Relaxed structures from a DFT study of the Σ3 (110) twist grain boundary in rock-salt ZrN

They can include metastable forms and reference structures, such as a clean host or a free molecule. Learned potentials proposed many of the starting structures, and made any amorphous part.

One form of the boundary (53 N and 53 Zr atoms), relaxed in r2SCAN:
106
Lattice="5.6165 0 0.0006 0 7.943 0.0003 0.9277 2.86 30.4604" pbc="T T T"
Zr 2.808 0 0
Zr 4.677 2.653 0.002
N 2.808 3.971 0
Zr 0.942 5.291 -0.002
N 4.684 6.615 0.011
N 3.738 1.333 1.618
Zr 1.853 2.646 1.626
N 5.624 3.974 1.639
Zr 3.752 5.274 1.616
N 1.874 6.617 1.577
Zr 5.621 7.956 1.626
N 0.938 1.344 3.229
Zr 2.774 7.927 3.229
Zr 4.667 2.634 3.319
N 2.804 3.949 3.28
Zr 0.978 5.332 3.251
N 4.674 6.603 3.257
N 3.716 1.31 4.82
Zr 1.899 2.681 4.844
Zr 5.576 7.954 4.785
N 5.656 4.035 4.855
N 1.904 6.591 4.875
Zr 3.767 5.299 4.958
N 2.661 4.02 6.337
N 4.727 6.663 6.398
Zr 2.874 7.977 6.389
Zr 0.815 5.145 6.544
Zr 3.624 2.905 7.872
N 1.918 1.391 8.016
Zr 5.679 8.024 8.023
N 5.467 4.038 8.079
N 4.71 1.463 9.543
Zr 0.956 2.754 9.458
N 2.844 4.019 9.566
Zr 4.71 5.376 9.572
N 0.902 6.749 9.601
Zr 2.76 8.042 9.634
N 5.609 4.105 11.14
Zr 1.856 5.419 11.095
N 1.864 1.448 11.158
Zr 3.786 2.72 11.157
N 3.746 6.706 11.188
Zr 5.574 8.071 11.186
N 4.676 1.439 12.84
Zr 0.943 2.769 12.792
N 2.814 4.076 12.78
Zr 4.659 5.415 12.802
N 0.93 6.711 12.789
Zr 2.805 8.037 12.801
N 1.867 1.444 14.422
Zr 3.749 2.758 14.426
N 5.616 4.074 14.406
Zr 1.865 5.4 14.439
N 3.736 6.73 14.426
Zr 5.617 8.042 14.416
Zr 0.93 2.762 16.044
N 2.811 4.074 16.034
Zr 4.682 5.405 16.021
Zr 2.798 8.047 16.035
N 4.681 9.361 16.038
N 0.932 6.731 16.055
N 1.871 9.365 17.62
Zr 3.742 2.768 17.659
N 5.618 4.093 17.671
Zr 1.888 5.389 17.658
N 3.733 6.729 17.68
Zr 5.604 8.035 17.668
Zr 0.974 2.733 19.274
N 2.802 4.098 19.273
N 0.938 6.699 19.32
Zr 2.761 8.084 19.303
N 4.683 9.356 19.302
Zr 4.691 5.386 19.366
Zr 3.788 2.762 20.826
N 5.645 4.056 20.859
Zr 1.837 5.428 20.888
N 3.703 6.785 20.894
N 1.837 9.342 20.917
Zr 5.591 8.05 21.002
Zr 0.869 2.78 22.437
N 1.081 6.767 22.381
N 4.629 9.414 22.444
Zr 2.924 7.9 22.588
Zr 5.732 5.659 23.917
Zr 3.674 2.828 24.071
N 1.82 4.142 24.062
N 3.887 6.785 24.123
Zr 2.781 5.505 25.502
N 4.643 4.213 25.585
N 0.891 6.769 25.605
Zr 4.648 8.123 25.616
N 2.831 9.494 25.64
Zr 0.971 2.85 25.675
Zr 1.88 8.17 27.141
Zr 3.773 2.877 27.231
N 1.873 4.201 27.203
Zr 5.57 5.472 27.209
N 3.744 6.855 27.18
N 5.609 9.46 27.231
Zr 0.927 2.848 28.834
Zr 2.795 5.53 28.844
N 0.923 6.83 28.821
Zr 4.694 8.159 28.834
N 2.809 9.472 28.843
N 4.674 4.187 28.883
N 1.864 4.19 30.449

One form of the boundary (53 N and 53 Zr atoms), relaxed in r2SCAN:
106
Lattice="5.6165 0 0 0 7.943 0.0003 0.9445 -2.64 30.8707" pbc="T T T"
N 2.808 0 0
Zr 0.936 1.327 0.008
Zr 2.808 3.971 0
N 0.939 5.301 0.015
N 5.615 -0.012 1.634
Zr 3.758 1.312 1.601
N 1.874 2.648 1.577
Zr 5.604 3.971 1.608
N 3.746 5.304 1.634
Zr 1.872 6.629 1.634
Zr 0.968 1.361 3.247
N 4.683 2.646 3.211
Zr 2.778 3.929 3.246
N 2.802 -0.012 3.267
N 0.942 5.301 3.26
Zr 4.681 6.617 3.348
Zr 3.717 1.299 4.822
Zr 5.648 3.991 4.823
N 3.704 5.244 4.849
N 5.659 0.046 4.853
N 1.872 2.645 4.923
Zr 1.873 6.617 4.933
N 2.678 0.137 6.35
Zr 0.861 1.249 6.44
Zr 2.89 4.04 6.439
N 1.071 5.15 6.35
Zr 3.676 0.072 8.181
Zr 5.692 5.232 8.182
N 5.489 1.191 8.275
N 3.882 4.113 8.273
Zr 4.684 2.652 9.694
N 4.684 6.624 9.706
Zr 0.91 0.024 9.804
N 2.855 1.278 9.773
N 0.898 4.026 9.772
Zr 2.842 5.279 9.803
Zr 1.876 2.652 11.275
Zr 3.78 -0.038 11.371
N 5.614 1.336 11.36
N 3.755 3.968 11.36
Zr 5.589 5.342 11.37
N 1.876 6.623 11.419
Zr 0.954 0.019 13.013
N 2.811 1.335 12.986
Zr 4.684 2.652 12.994
N 0.942 3.969 12.986
Zr 2.799 5.285 13.013
N 4.685 6.623 13.051
Zr 3.748 0.016 14.634
N 5.622 1.328 14.609
N 3.747 3.976 14.609
Zr 5.62 5.289 14.634
N 1.876 6.624 14.626
Zr 1.876 2.652 14.654
N 4.685 -1.319 16.245
Zr 0.94 0.016 16.237
Zr 4.685 2.652 16.217
Zr 2.812 5.288 16.237
N 2.814 1.328 16.262
N 0.939 3.976 16.261
N 1.876 -1.319 17.819
Zr 3.762 0.019 17.858
N 5.619 1.335 17.884
Zr 1.876 2.652 17.877
N 3.75 3.969 17.885
Zr 5.607 5.285 17.858
N 4.684 -1.319 19.451
Zr 0.972 -0.038 19.501
N 2.806 1.336 19.511
N 0.947 3.968 19.511
Zr 2.781 5.342 19.5
Zr 4.685 2.652 19.596
Zr 3.718 0.025 21.067
N 5.663 1.279 21.099
N 3.706 4.026 21.098
Zr 5.651 5.28 21.067
N 1.877 -1.32 21.165
Zr 1.876 2.652 21.177
N 2.679 1.191 22.598
N 1.072 4.113 22.596
Zr 0.869 0.073 22.689
Zr 2.884 5.232 22.69
Zr 3.671 1.264 24.432
Zr 5.7 4.055 24.431
N 5.49 0.155 24.521
N 3.882 5.168 24.52
Zr 4.688 -1.313 25.937
N 4.689 2.66 25.948
N 2.856 0.06 26.021
Zr 0.913 1.313 26.048
Zr 2.844 4.006 26.049
N 0.902 5.258 26.018
Zr 1.88 -1.313 27.522
N 5.618 0.003 27.611
Zr 3.783 1.375 27.625
Zr 5.592 3.943 27.624
N 3.759 5.316 27.604
N 1.878 2.658 27.66
Zr 4.689 -1.325 29.237
N 2.815 0 29.237
N 0.946 5.316 29.237
Zr 0.956 1.333 29.262
N 4.687 2.657 29.294
Zr 2.803 3.992 29.27
N 5.622 0.003 30.855
Zr 5.625 3.977 30.862

One form of the boundary (50 N and 50 Zr atoms), relaxed in r2SCAN:
100
Lattice="5.6165 0 0.0011 0 7.943 0.0004 0.0489 3.387 28.9506" pbc="T T T"
N 2.342 1.317 0.754
Zr 0.458 2.65 0.814
N 4.217 3.989 0.809
Zr 2.335 5.293 0.814
N 0.467 6.616 0.84
Zr 4.223 7.936 0.803
N 5.141 1.294 2.423
Zr 3.248 2.618 2.387
N 1.416 3.996 2.423
Zr 1.455 7.977 2.436
Zr 5.132 5.297 2.504
N 3.272 6.612 2.458
Zr 0.472 2.673 4.021
N 4.162 3.927 4.013
N 2.356 1.295 4.082
Zr 2.316 5.245 4.142
N 0.503 6.683 4.051
Zr 4.238 7.929 4.124
Zr 3.362 2.636 5.547
N 1.463 3.858 5.497
N 3.144 6.673 5.544
N 5.227 1.394 5.605
Zr 1.293 7.82 5.711
Zr 0.512 2.914 7.177
Zr 4.161 5.8 7.174
N 0.349 6.869 7.342
N 5.216 4.35 8.759
Zr 1.395 5.713 8.82
N 3.347 6.951 8.801
Zr 5.191 8.286 8.809
N 1.387 1.71 8.868
Zr 3.29 3.028 8.859
Zr 2.37 8.324 10.323
N 4.226 1.69 10.426
Zr 0.459 3.046 10.394
N 2.362 4.337 10.443
Zr 4.255 5.623 10.418
N 0.495 7.007 10.399
N 1.429 1.69 12.032
Zr 3.296 3.005 12.036
N 3.303 6.991 12.034
Zr 5.169 8.314 12.036
N 5.177 4.34 12.071
Zr 1.445 5.674 12.051
N 4.236 1.69 13.659
Zr 0.485 3.024 13.676
N 2.37 4.34 13.66
Zr 4.245 5.658 13.673
N 0.496 6.994 13.65
Zr 2.37 8.315 13.672
Zr 3.301 3.016 15.279
N 5.175 4.338 15.3
Zr 1.426 5.674 15.277
N 3.301 6.991 15.29
Zr 5.186 8.307 15.274
N 1.435 9.641 15.292
Zr 0.502 3.017 16.915
N 2.368 4.34 16.916
Zr 4.226 5.658 16.899
N 0.494 6.992 16.88
Zr 2.375 8.326 16.914
N 4.242 9.641 16.918
Zr 1.416 5.708 18.533
N 3.309 6.994 18.508
N 1.445 9.641 18.524
Zr 3.301 3.008 18.628
N 5.175 4.325 18.551
Zr 5.212 8.285 18.556
Zr 0.48 3.045 20.141
N 2.324 4.38 20.15
Zr 4.275 5.618 20.13
Zr 2.381 8.304 20.091
N 4.284 9.621 20.082
N 0.455 6.982 20.191
N 5.322 4.462 21.608
Zr 1.51 5.531 21.776
Zr 5.159 8.417 21.774
Zr 4.378 3.511 23.24
N 0.444 9.937 23.346
N 2.527 4.658 23.406
Zr 2.309 8.696 23.403
N 4.208 7.474 23.453
Zr 1.433 3.402 24.827
Zr 3.355 6.086 24.808
N 5.168 4.649 24.9
N 1.508 7.405 24.937
Zr 5.199 8.658 24.929
N 3.315 10.036 24.868
Zr 0.539 6.034 26.446
Zr 4.216 3.354 26.514
N 2.399 4.719 26.493
N 4.255 7.335 26.527
N 0.53 10.037 26.527
Zr 2.423 8.713 26.563
Zr 1.448 3.395 28.148
N 5.204 4.715 28.11
Zr 3.336 6.039 28.137
N 1.454 7.342 28.141
Zr 5.213 8.682 28.136
N 3.329 10.014 28.197

One form of the boundary (94 N and 94 Zr atoms), relaxed in r2SCAN:
188
Lattice="5.6165 7.943 0.0002 -5.6165 7.943 0.0015 -2.8272 2.1763 27.2856" pbc="T T T"
N 0 0 0
N 1.85 2.658 0.005
Zr -3.739 6.606 0.013
N 0 7.943 0
Zr -1.885 9.279 0.012
N 1.878 10.608 0.017
Zr 0.03 11.924 0.016
N -0.953 2.645 1.642
N 0.923 5.286 1.578
Zr -0.927 6.641 1.59
N -2.827 7.942 1.615
N 2.829 7.946 1.607
Zr 0.904 9.226 1.616
Zr -4.709 9.265 1.642
N -0.922 10.613 1.644
Zr -2.787 11.932 1.639
N 0.944 13.223 1.632
Zr -2.818 3.979 1.711
Zr -0.907 14.538 1.667
N -1.843 5.313 3.18
Zr -3.694 6.641 3.197
Zr 1.873 6.607 3.224
N 0.009 7.947 3.233
N -5.659 7.974 3.236
N 1.832 10.533 3.225
Zr -0.028 4.022 3.271
Zr -1.885 9.204 3.265
Zr 3.717 9.278 3.32
N -3.763 10.581 3.283
Zr -0.014 11.83 3.259
N -1.855 13.249 3.258
N -0.832 2.606 4.726
Zr -0.965 6.601 4.746
N 0.972 5.3 4.754
N 2.743 7.91 4.769
Zr -2.817 11.875 4.82
Zr -0.965 14.537 4.836
N -2.825 7.955 4.901
Zr -4.674 9.313 4.895
Zr 1.07 9.387 4.896
N -0.945 10.529 4.854
Zr -1.808 3.576 6.325
N -3.601 10.506 6.34
Zr 1.823 6.509 6.414
N 0.073 13.264 6.421
Zr -3.769 6.571 6.475
Zr -1.798 9.436 6.496
N 2.017 10.442 6.485
Zr 0.86 11.761 7.767
Zr 1.051 3.603 7.922
N -0.972 2.462 7.976
N -2.867 5.051 7.955
Zr 2.774 9.091 8.034
N -2.903 13.043 8.035
Zr -0.979 14.272 8.005
Zr -0.935 6.404 8.106
N -4.746 7.62 8.082
N 0.976 7.711 8.081
N -0.849 10.397 8.108
Zr -5.566 9.024 9.463
Zr -0.028 9.003 9.542
Zr -1.928 11.653 9.512
Zr -1.889 3.798 9.574
N -0.005 5.052 9.594
Zr -3.7 6.411 9.577
Zr 1.84 6.38 9.625
N -1.844 7.685 9.649
N 3.745 7.718 9.591
N 1.862 10.341 9.568
N -3.8 10.408 9.618
N -0.023 12.974 9.551
Zr -2.815 9.032 11.126
N -0.945 2.414 11.187
N -2.833 5.056 11.235
N -4.688 7.723 11.193
N 0.927 7.73 11.23
Zr 2.827 9.028 11.238
N -0.957 10.363 11.19
Zr -4.737 11.717 11.224
Zr 0.912 11.66 11.19
N -2.799 12.976 11.215
Zr -0.943 14.348 11.195
Zr -0.931 6.368 11.27
Zr -3.749 6.388 12.834
Zr 1.867 6.388 12.83
N -1.892 7.73 12.827
Zr -5.62 9.028 12.833
Zr -0.009 9.032 12.844
N -3.751 10.354 12.798
N 1.849 10.363 12.826
Zr -1.891 11.679 12.829
N -0.006 12.993 12.808
N -1.877 15.655 12.845
Zr -1.901 3.734 12.857
N -0.014 5.054 12.882
N -0.954 2.41 14.44
Zr -2.821 9.033 14.441
N -2.817 13.011 14.403
Zr -0.929 14.331 14.428
N -2.824 5.072 14.477
Zr -0.939 6.386 14.456
N -4.679 7.702 14.459
N 0.921 7.711 14.487
Zr 2.789 9.037 14.452
N -0.938 10.335 14.458
Zr -4.697 11.677 14.455
Zr 0.918 11.677 14.451
Zr -5.657 9.037 16.047
Zr -1.9 11.697 16.015
N 0.002 13.009 16.05
Zr -1.887 3.717 16.09
N -0.032 5.089 16.07
Zr 1.907 6.349 16.061
Zr -3.743 6.405 16.095
N -1.873 7.702 16.095
N -3.757 10.335 16.055
N 1.858 10.342 16.092
N -1.886 15.651 16.098
Zr -0.016 9.033 16.159
N -0.986 10.38 17.636
N -2.807 5.091 17.734
N -4.692 7.724 17.717
N 0.969 7.657 17.667
Zr -2.802 9.062 17.743
N -6.576 10.347 17.694
Zr -4.671 11.685 17.66
Zr 0.869 11.654 17.708
N -2.825 13.013 17.691
Zr -0.942 14.268 17.711
Zr -0.902 6.412 17.773
Zr 2.735 9.041 17.822
N -1.982 7.668 19.177
N -3.807 10.354 19.204
N 1.916 10.445 19.203
Zr -1.896 11.661 19.179
Zr -1.851 3.793 19.28
N 0.072 5.022 19.25
Zr -5.604 8.974 19.251
N 0.037 13.014 19.33
N -1.859 15.603 19.309
Zr -3.882 14.462 19.363
Zr -3.691 6.304 19.518
N -4.848 7.623 20.8
Zr -1.033 8.629 20.789
Zr 0.939 11.494 20.81
N -2.903 4.801 20.864
N 0.771 7.559 20.945
Zr -4.653 11.557 20.871
Zr -1.022 14.489 20.96
Zr -1.866 3.528 22.449
N -1.885 7.536 22.431
Zr -3.901 8.678 22.389
Zr 1.844 8.752 22.39
N -0.005 10.11 22.384
Zr -0.013 6.19 22.465
N -5.574 10.155 22.516
Zr -1.866 11.464 22.539
N -3.802 12.765 22.531
N -1.998 15.459 22.559
N -0.976 4.816 24.027
Zr -2.816 6.235 24.026
N 0.933 7.484 24.002
Zr -6.548 8.787 23.965
Zr -0.946 8.861 24.02
N 2.829 10.091 24.049
Zr -2.802 14.043 24.014
N -4.662 7.532 24.06
N -2.84 10.118 24.052
Zr 0.863 11.424 24.088
Zr -4.704 11.458 24.061
N -0.987 12.752 24.105
Zr -1.923 3.527 25.618
Zr -0.043 6.133 25.646
N -1.909 7.452 25.641
Zr 1.879 8.8 25.643
Zr -0.012 14.087 25.574
N -1.877 15.42 25.643
N -3.774 4.843 25.653
Zr -3.734 8.839 25.669
N -5.659 10.119 25.678
N -0.004 10.123 25.67
Zr -1.903 11.425 25.695
N -3.754 12.779 25.707
Zr -2.86 6.141 27.269
N -4.709 7.457 27.268
Zr -0.945 8.786 27.273
Zr 0.909 11.459 27.272
N -4.681 15.407 27.28
